Relaxed structures from a DFT study of WF6 adsorbed on TiN(111), with a full layer of NH in the places of the next N

They can include metastable forms and reference structures, such as a clean host or a free molecule. Learned potentials proposed many of the starting structures, and made any amorphous part.

A slab (F6H12N48O12Ti48W), relaxed in r2SCAN+rVV10 with the first 48 atoms held:
127
Lattice="10.3475 0 0 -5.1737 8.9612 0 0 0 31" pbc="T T F"
O 1.725 0 5
O 6.898 0 5
O -0.862 1.494 5
O 4.311 1.494 5
O 1.725 2.987 5
O 6.898 2.987 5
O -0.862 4.481 5
O 4.311 4.481 5
O -3.449 5.974 5
O 1.725 5.974 5
O -0.862 7.468 5
O 4.311 7.468 5
Ti 3.449 0 5.95
Ti 8.623 0 5.95
Ti 0.862 1.494 5.95
Ti 6.036 1.494 5.95
Ti -1.725 2.987 5.95
Ti 3.449 2.987 5.95
Ti 0.862 4.481 5.95
Ti 6.036 4.481 5.95
Ti -1.725 5.974 5.95
Ti 3.449 5.974 5.95
Ti -4.311 7.468 5.95
Ti 0.862 7.468 5.95
N 0 0 7.17
N 5.174 0 7.17
N 2.587 1.494 7.17
N 7.761 1.494 7.17
N 0 2.987 7.17
N 5.174 2.987 7.17
N -2.587 4.481 7.17
N 2.587 4.481 7.17
N 0 5.974 7.17
N 5.174 5.974 7.17
N -2.587 7.468 7.17
N 2.587 7.468 7.17
Ti 1.725 0 8.389
Ti 6.898 0 8.389
Ti -0.862 1.494 8.389
Ti 4.311 1.494 8.389
Ti 1.725 2.987 8.389
Ti 6.898 2.987 8.389
Ti -0.862 4.481 8.389
Ti 4.311 4.481 8.389
Ti -3.449 5.974 8.389
Ti 1.725 5.974 8.389
Ti -0.862 7.468 8.389
Ti 4.311 7.468 8.389
N 3.45 0.001 9.61
N 8.622 0.001 9.61
N 0.863 1.495 9.61
N 6.036 1.494 9.611
N -1.724 2.987 9.611
N 3.45 2.988 9.611
N 0.862 4.481 9.611
N 6.037 4.48 9.61
N -1.724 5.974 9.61
N 3.448 5.974 9.61
N -4.311 7.468 9.608
N 0.862 7.468 9.611
Ti 0.001 0.001 10.826
Ti 5.174 0.001 10.834
Ti 2.589 1.497 10.832
Ti 7.761 1.495 10.835
Ti 0.001 2.988 10.834
Ti 5.174 2.989 10.834
Ti -2.585 4.479 10.832
Ti 2.588 4.482 10.834
Ti 0 5.976 10.835
Ti 5.175 5.976 10.826
Ti -2.587 7.469 10.826
Ti 2.585 7.469 10.832
N 1.725 0.001 12.044
N -3.449 5.975 12.044
N 4.312 7.468 12.044
N 6.898 0 12.053
N -0.862 1.495 12.05
N 4.311 1.495 12.053
N 1.726 2.987 12.053
N 6.899 2.988 12.053
N -0.862 4.481 12.053
N 4.311 4.48 12.051
N 1.725 5.976 12.053
N -0.861 7.468 12.05
Ti 3.452 0 13.287
Ti 8.629 0.007 13.286
Ti 0.861 1.496 13.288
Ti 6.039 1.498 13.292
Ti -1.727 3 13.301
Ti 3.447 2.984 13.301
Ti 0.865 4.485 13.292
Ti 6.035 4.487 13.287
Ti -1.722 5.982 13.287
Ti 3.455 5.977 13.288
Ti -4.309 7.472 13.281
Ti 0.874 7.472 13.301
N 0.001 0 14.34
N 5.175 5.977 14.341
N -2.587 7.469 14.34
N 5.174 0 14.354
N 2.585 1.49 14.352
N 7.762 1.495 14.354
N 0 2.988 14.354
N 5.174 2.989 14.354
N -2.589 4.487 14.353
N 2.588 4.481 14.354
N 0.001 5.976 14.354
N 2.593 7.469 14.353
H 2.539 1.409 15.365
H 7.769 1.471 15.369
H 0.003 2.961 15.369
H 5.175 2.998 15.369
H 2.595 4.487 15.369
H 7.712 4.55 15.366
H -0.023 5.971 15.369
H 5.194 6.007 15.357
H -2.636 7.461 15.355
H 2.672 7.462 15.366
H 5.187 8.912 15.355
H -0.024 8.951 15.369
F -3.557 6.162 17.064
F 4.532 7.495 17.06
F -3.531 8.784 17.059
W -4.302 7.482 18.194
F 5.261 6.157 19.225
F -2.762 7.468 19.225
F -5.06 8.827 19.22

A slab (F6H12N48O12Ti48W), relaxed in r2SCAN+rVV10 with the first 48 atoms held:
127
Lattice="10.3475 0 0 -5.1737 8.9612 0 0 0 31" pbc="T T F"
O 1.725 0 5
O 6.898 0 5
O -0.862 1.494 5
O 4.311 1.494 5
O 1.725 2.987 5
O 6.898 2.987 5
O -0.862 4.481 5
O 4.311 4.481 5
O -3.449 5.974 5
O 1.725 5.974 5
O -0.862 7.468 5
O 4.311 7.468 5
Ti 3.449 0 5.95
Ti 8.623 0 5.95
Ti 0.862 1.494 5.95
Ti 6.036 1.494 5.95
Ti -1.725 2.987 5.95
Ti 3.449 2.987 5.95
Ti 0.862 4.481 5.95
Ti 6.036 4.481 5.95
Ti -1.725 5.974 5.95
Ti 3.449 5.974 5.95
Ti -4.311 7.468 5.95
Ti 0.862 7.468 5.95
N 0 0 7.17
N 5.174 0 7.17
N 2.587 1.494 7.17
N 7.761 1.494 7.17
N 0 2.987 7.17
N 5.174 2.987 7.17
N -2.587 4.481 7.17
N 2.587 4.481 7.17
N 0 5.974 7.17
N 5.174 5.974 7.17
N -2.587 7.468 7.17
N 2.587 7.468 7.17
Ti 1.725 0 8.389
Ti 6.898 0 8.389
Ti -0.862 1.494 8.389
Ti 4.311 1.494 8.389
Ti 1.725 2.987 8.389
Ti 6.898 2.987 8.389
Ti -0.862 4.481 8.389
Ti 4.311 4.481 8.389
Ti -3.449 5.974 8.389
Ti 1.725 5.974 8.389
Ti -0.862 7.468 8.389
Ti 4.311 7.468 8.389
N 3.45 -0.001 9.611
N 8.623 0 9.61
N 0.864 1.492 9.608
N 6.035 1.494 9.611
N -1.726 2.987 9.608
N 3.45 2.987 9.61
N 0.863 4.482 9.608
N 6.035 4.481 9.611
N -1.724 5.975 9.61
N 3.45 5.976 9.611
N -4.311 7.467 9.611
N 0.863 7.469 9.611
Ti 0.002 -0.001 10.829
Ti 5.176 0.001 10.837
Ti 2.589 1.494 10.831
Ti 7.76 1.495 10.829
Ti 0.001 2.988 10.821
Ti 5.171 2.988 10.835
Ti -2.587 4.481 10.83
Ti 2.589 4.482 10.829
Ti 0.001 5.978 10.83
Ti 5.173 5.976 10.837
Ti -2.586 7.468 10.836
Ti 2.588 7.471 10.834
N -0.863 1.494 12.042
N 1.727 2.988 12.042
N 6.898 2.987 12.049
N -0.863 4.482 12.042
N 1.726 5.976 12.049
N 6.899 0.001 12.055
N 4.312 1.494 12.055
N 4.311 4.481 12.055
N -3.449 5.975 12.053
N -0.861 7.468 12.055
N 4.312 7.468 12.054
N -3.448 8.96 12.05
Ti 3.451 0.01 13.293
Ti 8.623 0.001 13.29
Ti 0.864 1.498 13.274
Ti 6.045 1.498 13.296
Ti -1.719 2.992 13.282
Ti 3.455 2.993 13.296
Ti 0.863 4.482 13.273
Ti 6.045 4.488 13.294
Ti -1.723 5.981 13.295
Ti 3.449 5.972 13.296
Ti -4.313 7.478 13.299
Ti 0.86 7.468 13.297
N 0 2.987 14.322
N -2.585 4.482 14.344
N 0 0.006 14.35
N 5.174 0.002 14.356
N 2.583 1.498 14.352
N 7.767 1.497 14.353
N 5.178 2.989 14.355
N 2.582 4.479 14.352
N -0.001 5.969 14.351
N 5.174 5.975 14.354
N -2.588 7.471 14.355
N 2.585 7.466 14.355
H 0.032 2.961 15.335
H -0.02 0.082 15.364
H 2.539 1.499 15.367
H 7.822 1.522 15.367
H 5.184 2.989 15.37
H -2.537 4.424 15.358
H 2.496 4.456 15.364
H 0.018 5.88 15.364
H 5.173 5.962 15.37
H -2.59 7.452 15.37
H 2.586 7.463 15.37
H -0.001 8.953 15.371
F -0.417 1.73 17.106
F 0.667 4.123 17.102
F -1.94 3.853 17.269
W -0.489 3.207 18.287
F 0.984 2.542 19.194
F 8.685 2.278 19.378
F -0.565 4.71 19.366

A slab (F6H12N48O12Ti48W), relaxed in r2SCAN+rVV10 with the first 48 atoms held:
127
Lattice="10.3475 0 0 -5.1737 8.9612 0 0 0 31" pbc="T T F"
O 1.725 0 5
O 6.898 0 5
O -0.862 1.494 5
O 4.311 1.494 5
O 1.725 2.987 5
O 6.898 2.987 5
O -0.862 4.481 5
O 4.311 4.481 5
O -3.449 5.974 5
O 1.725 5.974 5
O -0.862 7.468 5
O 4.311 7.468 5
Ti 3.449 0 5.95
Ti 8.623 0 5.95
Ti 0.862 1.494 5.95
Ti 6.036 1.494 5.95
Ti -1.725 2.987 5.95
Ti 3.449 2.987 5.95
Ti 0.862 4.481 5.95
Ti 6.036 4.481 5.95
Ti -1.725 5.974 5.95
Ti 3.449 5.974 5.95
Ti -4.311 7.468 5.95
Ti 0.862 7.468 5.95
N 0 0 7.17
N 5.174 0 7.17
N 2.587 1.494 7.17
N 7.761 1.494 7.17
N 0 2.987 7.17
N 5.174 2.987 7.17
N -2.587 4.481 7.17
N 2.587 4.481 7.17
N 0 5.974 7.17
N 5.174 5.974 7.17
N -2.587 7.468 7.17
N 2.587 7.468 7.17
Ti 1.725 0 8.389
Ti 6.898 0 8.389
Ti -0.862 1.494 8.389
Ti 4.311 1.494 8.389
Ti 1.725 2.987 8.389
Ti 6.898 2.987 8.389
Ti -0.862 4.481 8.389
Ti 4.311 4.481 8.389
Ti -3.449 5.974 8.389
Ti 1.725 5.974 8.389
Ti -0.862 7.468 8.389
Ti 4.311 7.468 8.389
N 3.45 0 9.608
N 8.621 0.001 9.61
N 0.862 1.495 9.608
N 6.036 1.494 9.611
N -1.725 2.987 9.611
N 3.45 2.989 9.61
N 0.863 4.481 9.611
N 6.037 4.481 9.611
N -1.724 5.973 9.61
N 3.449 5.975 9.611
N -4.312 7.468 9.608
N 0.862 7.468 9.611
Ti -0.001 0.001 10.826
Ti 5.174 0.001 10.832
Ti 2.588 1.496 10.826
Ti 7.759 1.494 10.834
Ti 0.001 2.988 10.832
Ti 5.175 2.991 10.834
Ti -2.585 4.48 10.834
Ti 2.589 4.483 10.834
Ti 0.001 5.973 10.835
Ti 5.174 5.976 10.831
Ti -2.586 7.468 10.826
Ti 2.585 7.469 10.834
N 1.725 0.001 12.04
N -0.863 1.495 12.048
N 4.313 1.495 12.048
N 1.725 2.989 12.048
N -3.449 5.974 12.048
N -0.861 7.468 12.048
N 4.311 7.468 12.048
N 6.898 0.001 12.054
N 6.899 2.988 12.055
N -0.862 4.481 12.054
N 4.312 4.482 12.054
N 1.725 5.975 12.055
Ti 3.451 0.005 13.28
Ti 8.632 0.005 13.29
Ti 0.865 1.497 13.28
Ti 6.041 1.495 13.296
Ti -1.72 2.995 13.296
Ti 3.448 2.986 13.29
Ti 0.861 4.486 13.296
Ti 6.035 4.485 13.296
Ti -1.725 5.985 13.29
Ti 3.453 5.976 13.296
Ti -4.309 7.473 13.28
Ti 0.867 7.476 13.296
N 0.003 0.001 14.339
N 2.586 1.493 14.338
N -2.587 7.471 14.338
N 5.172 0.001 14.352
N 7.765 1.495 14.354
N 0.002 2.986 14.352
N 5.172 2.985 14.354
N -2.588 4.485 14.354
N 2.586 4.479 14.354
N -0.001 5.978 14.354
N 5.176 5.977 14.352
N 2.591 7.469 14.354
H 2.562 1.447 15.353
H 7.772 1.477 15.369
H 0.042 2.903 15.364
H 5.153 2.971 15.369
H -2.591 4.493 15.37
H 2.584 4.456 15.369
H -0.021 5.976 15.369
H 5.214 6.044 15.365
H -2.618 7.5 15.354
H 2.598 7.471 15.369
H -5.131 8.958 15.354
H -0.095 8.956 15.364
F 3.247 0.019 17.068
F 0.959 1.294 17.067
F -4.176 7.635 17.068
W -3.44 8.957 18.202
F 2.484 1.342 19.231
F -2.649 7.634 19.23
F -4.982 8.933 19.23

A slab (F6H12N48O12Ti48W), relaxed in r2SCAN+rVV10 with the first 48 atoms held:
127
Lattice="10.3475 0 0 -5.1737 8.9612 0 0 0 31" pbc="T T F"
O 1.725 0 5
O 6.898 0 5
O -0.862 1.494 5
O 4.311 1.494 5
O 1.725 2.987 5
O 6.898 2.987 5
O -0.862 4.481 5
O 4.311 4.481 5
O -3.449 5.974 5
O 1.725 5.974 5
O -0.862 7.468 5
O 4.311 7.468 5
Ti 3.449 0 5.95
Ti 8.623 0 5.95
Ti 0.862 1.494 5.95
Ti 6.036 1.494 5.95
Ti -1.725 2.987 5.95
Ti 3.449 2.987 5.95
Ti 0.862 4.481 5.95
Ti 6.036 4.481 5.95
Ti -1.725 5.974 5.95
Ti 3.449 5.974 5.95
Ti -4.311 7.468 5.95
Ti 0.862 7.468 5.95
N 0 0 7.17
N 5.174 0 7.17
N 2.587 1.494 7.17
N 7.761 1.494 7.17
N 0 2.987 7.17
N 5.174 2.987 7.17
N -2.587 4.481 7.17
N 2.587 4.481 7.17
N 0 5.974 7.17
N 5.174 5.974 7.17
N -2.587 7.468 7.17
N 2.587 7.468 7.17
Ti 1.725 0 8.389
Ti 6.898 0 8.389
Ti -0.862 1.494 8.389
Ti 4.311 1.494 8.389
Ti 1.725 2.987 8.389
Ti 6.898 2.987 8.389
Ti -0.862 4.481 8.389
Ti 4.311 4.481 8.389
Ti -3.449 5.974 8.389
Ti 1.725 5.974 8.389
Ti -0.862 7.468 8.389
Ti 4.311 7.468 8.389
N 3.449 0 9.611
N 8.623 0.001 9.608
N 0.863 1.495 9.61
N 6.035 1.494 9.61
N -1.724 2.989 9.61
N 3.449 2.987 9.611
N 0.863 4.481 9.61
N 6.036 4.48 9.611
N -1.724 5.974 9.611
N 3.45 5.973 9.61
N -4.311 7.467 9.61
N 0.861 7.468 9.61
Ti 0 0.001 10.825
Ti 5.172 0.001 10.832
Ti 2.587 1.494 10.834
Ti 7.761 1.494 10.825
Ti 0.002 2.991 10.832
Ti 5.175 2.988 10.835
Ti -2.586 4.481 10.834
Ti 2.587 4.482 10.834
Ti 0.001 5.975 10.834
Ti 5.176 5.973 10.832
Ti -2.586 7.469 10.835
Ti 2.588 7.469 10.825
N 6.899 0 12.043
N -0.862 1.494 12.043
N 4.312 7.468 12.043
N 1.726 0 12.05
N 4.311 1.493 12.053
N 1.724 2.988 12.053
N 6.898 2.988 12.05
N -0.861 4.481 12.053
N 4.312 4.481 12.053
N -3.45 5.974 12.053
N 1.724 5.973 12.05
N -0.862 7.469 12.053
Ti 3.461 0.005 13.301
Ti 8.625 0.004 13.28
Ti 0.865 1.494 13.287
Ti 6.042 1.5 13.287
Ti -1.726 2.989 13.287
Ti 3.452 2.991 13.292
Ti 0.86 4.477 13.3
Ti 6.034 4.493 13.301
Ti -1.722 5.979 13.292
Ti 3.448 5.98 13.286
Ti -4.309 7.476 13.287
Ti 0.868 7.47 13.286
N -0.001 0 14.34
N 7.761 1.493 14.34
N 2.588 7.469 14.339
N 5.18 0.001 14.352
N 2.587 1.494 14.353
N -0.003 2.983 14.352
N 5.175 2.988 14.353
N -2.587 4.481 14.353
N 2.587 4.482 14.353
N 0.001 5.975 14.353
N 5.171 5.98 14.352
N -2.586 7.469 14.353
H 7.78 1.446 15.355
H 2.563 1.483 15.368
H -0.047 2.905 15.365
H 5.182 2.965 15.368
H 2.589 4.492 15.368
H 7.764 4.455 15.368
H 0.009 5.982 15.368
H 5.124 6.044 15.365
H -2.61 7.464 15.368
H 2.604 7.498 15.354
H 0.086 8.953 15.365
H 5.123 8.954 15.355
F 9.369 1.289 17.064
F 4.196 7.628 17.055
F 1.925 8.939 17.056
W 3.437 8.935 18.191
F 7.838 1.304 19.224
F 2.664 7.596 19.212
F 4.976 8.93 19.223

A slab (F6H12N48O12Ti48W, net moment 0.7 μB), relaxed in r2SCAN+rVV10 with the first 48 atoms held:
127
Lattice="10.3475 0 0 -5.1737 8.9612 0 0 0 31" pbc="T T F"
O 1.725 0 5
O 6.898 0 5
O -0.862 1.494 5
O 4.311 1.494 5
O 1.725 2.987 5
O 6.898 2.987 5
O -0.862 4.481 5
O 4.311 4.481 5
O -3.449 5.974 5
O 1.725 5.974 5
O -0.862 7.468 5
O 4.311 7.468 5
Ti 3.449 0 5.95
Ti 8.623 0 5.95
Ti 0.862 1.494 5.95
Ti 6.036 1.494 5.95
Ti -1.725 2.987 5.95
Ti 3.449 2.987 5.95
Ti 0.862 4.481 5.95
Ti 6.036 4.481 5.95
Ti -1.725 5.974 5.95
Ti 3.449 5.974 5.95
Ti -4.311 7.468 5.95
Ti 0.862 7.468 5.95
N 0 0 7.17
N 5.174 0 7.17
N 2.587 1.494 7.17
N 7.761 1.494 7.17
N 0 2.987 7.17
N 5.174 2.987 7.17
N -2.587 4.481 7.17
N 2.587 4.481 7.17
N 0 5.974 7.17
N 5.174 5.974 7.17
N -2.587 7.468 7.17
N 2.587 7.468 7.17
Ti 1.725 0 8.389
Ti 6.898 0 8.389
Ti -0.862 1.494 8.389
Ti 4.311 1.494 8.389
Ti 1.725 2.987 8.389
Ti 6.898 2.987 8.389
Ti -0.862 4.481 8.389
Ti 4.311 4.481 8.389
Ti -3.449 5.974 8.389
Ti 1.725 5.974 8.389
Ti -0.862 7.468 8.389
Ti 4.311 7.468 8.389
N 3.451 0.002 9.61
N 8.622 0.001 9.61
N 0.863 1.496 9.609
N 6.036 1.494 9.611
N -1.724 2.987 9.611
N 3.45 2.988 9.611
N 0.863 4.481 9.611
N 6.037 4.48 9.61
N -1.723 5.974 9.61
N 3.448 5.974 9.61
N -4.311 7.468 9.607
N 0.862 7.468 9.611
Ti 0.001 0.001 10.823
Ti 5.174 0.001 10.834
Ti 2.589 1.498 10.831
Ti 7.762 1.495 10.835
Ti 0.001 2.988 10.834
Ti 5.174 2.989 10.834
Ti -2.584 4.479 10.831
Ti 2.588 4.482 10.834
Ti 0.001 5.976 10.835
Ti 5.175 5.976 10.823
Ti -2.586 7.469 10.823
Ti 2.584 7.469 10.831
N 1.725 0.001 12.041
N -0.862 1.496 12.05
N -3.449 5.975 12.041
N -0.861 7.469 12.05
N 4.312 7.468 12.041
N 6.899 0 12.053
N 4.311 1.495 12.053
N 1.726 2.988 12.053
N 6.9 2.988 12.053
N -0.862 4.481 12.053
N 4.311 4.48 12.05
N 1.725 5.976 12.053
Ti 3.453 0 13.287
Ti 8.629 0.008 13.287
Ti 0.861 1.496 13.288
Ti 6.039 1.499 13.293
Ti -1.727 3.002 13.304
Ti 3.446 2.982 13.303
Ti 0.865 4.486 13.293
Ti 6.035 4.487 13.287
Ti -1.721 5.984 13.287
Ti 3.456 5.976 13.287
Ti -4.309 7.472 13.279
Ti 0.877 7.473 13.304
N 0.001 0 14.336
N 5.175 5.977 14.336
N -2.587 7.469 14.336
N 5.174 0 14.353
N 2.584 1.489 14.351
N 7.762 1.496 14.353
N 0 2.988 14.353
N 5.174 2.989 14.353
N -2.589 4.488 14.352
N 2.589 4.481 14.353
N 0.001 5.976 14.353
N 2.595 7.469 14.352
H 2.529 1.394 15.362
H 7.773 1.469 15.368
H 0.005 2.958 15.368
H 5.177 3.002 15.368
H 2.599 4.491 15.368
H 7.703 4.569 15.364
H -0.027 5.973 15.368
H 5.199 6.018 15.352
H -2.648 7.46 15.35
H 2.693 7.462 15.364
H 5.197 8.904 15.35
H -0.027 8.951 15.368
F -3.534 6.137 16.996
F 4.492 7.471 16.995
F -3.537 8.809 16.996
W -4.31 7.473 18.109
F 5.253 6.107 19.09
F -2.737 7.474 19.097
F -5.096 8.837 19.091

A slab (F6H12N48O12Ti48W, net moment 0.6 μB), relaxed in rev-vdW-DF2 with the first 48 atoms held:
127
Lattice="10.362 0 0 -5.181 8.9737 0 0 0 31.0434" pbc="T T F"
O 1.727 0 5.007
O 6.908 0 5.007
O -0.863 1.496 5.007
O 4.317 1.496 5.007
O 1.727 2.991 5.007
O 6.908 2.991 5.007
O -0.863 4.487 5.007
O 4.317 4.487 5.007
O -3.454 5.982 5.007
O 1.727 5.982 5.007
O -0.863 7.479 5.007
O 4.317 7.479 5.007
Ti 3.454 0 5.958
Ti 8.635 0 5.958
Ti 0.863 1.496 5.958
Ti 6.045 1.496 5.958
Ti -1.727 2.991 5.958
Ti 3.454 2.991 5.958
Ti 0.863 4.487 5.958
Ti 6.045 4.487 5.958
Ti -1.727 5.982 5.958
Ti 3.454 5.982 5.958
Ti -4.317 7.479 5.958
Ti 0.863 7.479 5.958
N 0 0 7.18
N 5.181 0 7.18
N 2.591 1.496 7.18
N 7.772 1.496 7.18
N 0 2.991 7.18
N 5.181 2.991 7.18
N -2.591 4.487 7.18
N 2.591 4.487 7.18
N 0 5.982 7.18
N 5.181 5.982 7.18
N -2.591 7.479 7.18
N 2.591 7.479 7.18
Ti 1.727 0 8.401
Ti 6.908 0 8.401
Ti -0.863 1.496 8.401
Ti 4.317 1.496 8.401
Ti 1.727 2.991 8.401
Ti 6.908 2.991 8.401
Ti -0.863 4.487 8.401
Ti 4.317 4.487 8.401
Ti -3.454 5.982 8.401
Ti 1.727 5.982 8.401
Ti -0.863 7.479 8.401
Ti 4.317 7.479 8.401
N 3.455 0.002 9.623
N 8.634 0.001 9.623
N 0.865 1.497 9.623
N 6.045 1.496 9.624
N -1.726 2.991 9.624
N 3.455 2.992 9.624
N 0.864 4.487 9.624
N 6.045 4.486 9.623
N -1.726 5.982 9.623
N 3.453 5.983 9.623
N -4.317 7.479 9.621
N 0.863 7.479 9.624
Ti 0.001 0.001 10.841
Ti 5.182 0.001 10.85
Ti 2.593 1.499 10.847
Ti 7.773 1.497 10.85
Ti 0.001 2.992 10.85
Ti 5.182 2.993 10.85
Ti -2.588 4.486 10.847
Ti 2.592 4.488 10.85
Ti 0.001 5.984 10.85
Ti 5.182 5.984 10.841
Ti -2.589 7.479 10.841
Ti 2.589 7.479 10.848
N 1.728 0.001 12.059
N 6.909 0 12.069
N -0.863 1.497 12.066
N 4.318 1.497 12.069
N 1.729 2.991 12.069
N 6.91 2.992 12.069
N -0.863 4.487 12.069
N 4.318 4.486 12.066
N -3.453 5.983 12.059
N 1.728 5.984 12.069
N -0.861 7.479 12.066
N 4.318 7.478 12.059
Ti 8.641 0.005 13.301
Ti 0.862 1.496 13.302
Ti 6.047 1.499 13.307
Ti -1.729 3.002 13.315
Ti 3.452 2.986 13.315
Ti 0.866 4.49 13.307
Ti 6.043 4.492 13.301
Ti -1.724 5.99 13.301
Ti 3.46 5.983 13.302
Ti -4.315 7.481 13.293
Ti 0.876 7.481 13.316
Ti -1.724 8.972 13.301
N 5.182 -0.001 14.379
N 2.589 1.491 14.378
N 7.773 1.496 14.379
N 0 2.991 14.38
N 5.181 2.992 14.379
N -2.592 4.492 14.378
N 2.592 4.487 14.379
N 0.001 5.984 14.379
N 5.183 5.984 14.365
N -2.591 7.478 14.365
N 2.597 7.479 14.378
N -5.179 8.973 14.366
H 2.545 1.414 15.4
H 7.782 1.474 15.404
H 0.004 2.966 15.404
H 5.185 3.003 15.404
H 2.6 4.495 15.404
H 7.726 4.555 15.4
H -0.022 5.98 15.403
H 5.204 6.015 15.39
H -2.639 7.47 15.389
H 2.674 7.472 15.401
H 5.2 8.924 15.389
H -0.023 8.964 15.404
F -3.553 6.157 17.14
F 4.528 7.491 17.147
F -3.539 8.8 17.149
W -4.307 7.479 18.29
F 5.272 6.132 19.32
F -2.752 7.465 19.323
F -5.076 8.824 19.332

A slab (F6H12N48O12Ti48W, net moment 0.7 μB), relaxed in vdW-DF2 with the first 48 atoms held:
127
Lattice="10.6041 0 0 -5.3021 9.1834 0 0 0 31.7688" pbc="T T F"
O 1.768 0 5.124
O 7.069 0 5.124
O -0.883 1.531 5.124
O 4.418 1.531 5.124
O 1.768 3.061 5.124
O 7.069 3.061 5.124
O -0.883 4.592 5.124
O 4.418 4.592 5.124
O -3.535 6.122 5.124
O 1.768 6.122 5.124
O -0.883 7.653 5.124
O 4.418 7.653 5.124
Ti 3.534 0 6.098
Ti 8.837 0 6.098
Ti 0.883 1.531 6.098
Ti 6.186 1.531 6.098
Ti -1.768 3.061 6.098
Ti 3.534 3.061 6.098
Ti 0.883 4.592 6.098
Ti 6.186 4.592 6.098
Ti -1.768 6.122 6.098
Ti 3.534 6.122 6.098
Ti -4.418 7.653 6.098
Ti 0.883 7.653 6.098
N 0 0 7.348
N 5.302 0 7.348
N 2.651 1.531 7.348
N 7.953 1.531 7.348
N 0 3.061 7.348
N 5.302 3.061 7.348
N -2.651 4.592 7.348
N 2.651 4.592 7.348
N 0 6.122 7.348
N 5.302 6.122 7.348
N -2.651 7.653 7.348
N 2.651 7.653 7.348
Ti 1.768 0 8.597
Ti 7.069 0 8.597
Ti -0.883 1.531 8.597
Ti 4.418 1.531 8.597
Ti 1.768 3.061 8.597
Ti 7.069 3.061 8.597
Ti -0.883 4.592 8.597
Ti 4.418 4.592 8.597
Ti -3.535 6.122 8.597
Ti 1.768 6.122 8.597
Ti -0.883 7.653 8.597
Ti 4.418 7.653 8.597
N 3.536 0.002 9.847
N 8.836 0.001 9.847
N 0.884 1.533 9.847
N 6.186 1.531 9.849
N -1.767 3.061 9.848
N 3.535 3.063 9.848
N 0.884 4.593 9.849
N 6.186 4.591 9.847
N -1.766 6.122 9.847
N 3.534 6.123 9.847
N -4.418 7.654 9.844
N 0.883 7.654 9.848
Ti 0.001 0.001 11.091
Ti 5.303 0.001 11.102
Ti 2.654 1.536 11.1
Ti 7.955 1.533 11.103
Ti 0 3.063 11.102
Ti 5.302 3.064 11.102
Ti -2.648 4.591 11.1
Ti 2.653 4.593 11.102
Ti 0.001 6.125 11.103
Ti 5.303 6.125 11.091
Ti -2.651 7.655 11.091
Ti 2.648 7.655 11.1
N 1.768 0.001 12.335
N 7.069 0 12.348
N -0.884 1.533 12.344
N 4.418 1.533 12.348
N 1.769 3.062 12.348
N 7.071 3.062 12.348
N -0.884 4.592 12.348
N 4.418 4.592 12.345
N -3.534 6.123 12.336
N 1.767 6.124 12.348
N -0.882 7.654 12.344
N 4.419 7.654 12.336
Ti 3.538 -0.001 13.617
Ti 8.843 0.008 13.617
Ti 0.881 1.533 13.617
Ti 6.188 1.535 13.623
Ti -1.771 3.076 13.636
Ti 3.531 3.055 13.636
Ti 0.886 4.596 13.623
Ti 6.183 4.598 13.618
Ti -1.764 6.132 13.617
Ti 3.541 6.124 13.617
Ti -4.416 7.658 13.608
Ti 0.898 7.658 13.636
N 0.001 0 14.673
N 5.302 0 14.693
N 2.648 1.526 14.691
N 7.955 1.532 14.693
N 0 3.062 14.693
N 5.302 3.064 14.693
N -2.654 4.6 14.691
N 2.653 4.593 14.693
N 0 6.125 14.693
N 5.303 6.125 14.674
N -2.652 7.654 14.673
N 2.659 7.654 14.691
H 2.605 1.452 15.708
H 7.963 1.512 15.712
H 0.007 3.041 15.712
H 5.308 3.077 15.713
H 2.661 4.605 15.713
H 7.908 4.665 15.709
H -0.022 6.122 15.712
H 5.323 6.16 15.694
H -2.697 7.65 15.693
H 2.737 7.651 15.709
H 5.322 9.143 15.692
H -0.022 9.18 15.712
F -3.637 6.322 17.442
F 4.635 7.666 17.439
F -3.639 9.014 17.436
W -4.415 7.67 18.607
F 5.399 6.302 19.659
F -2.833 7.674 19.655
F -5.208 9.043 19.651
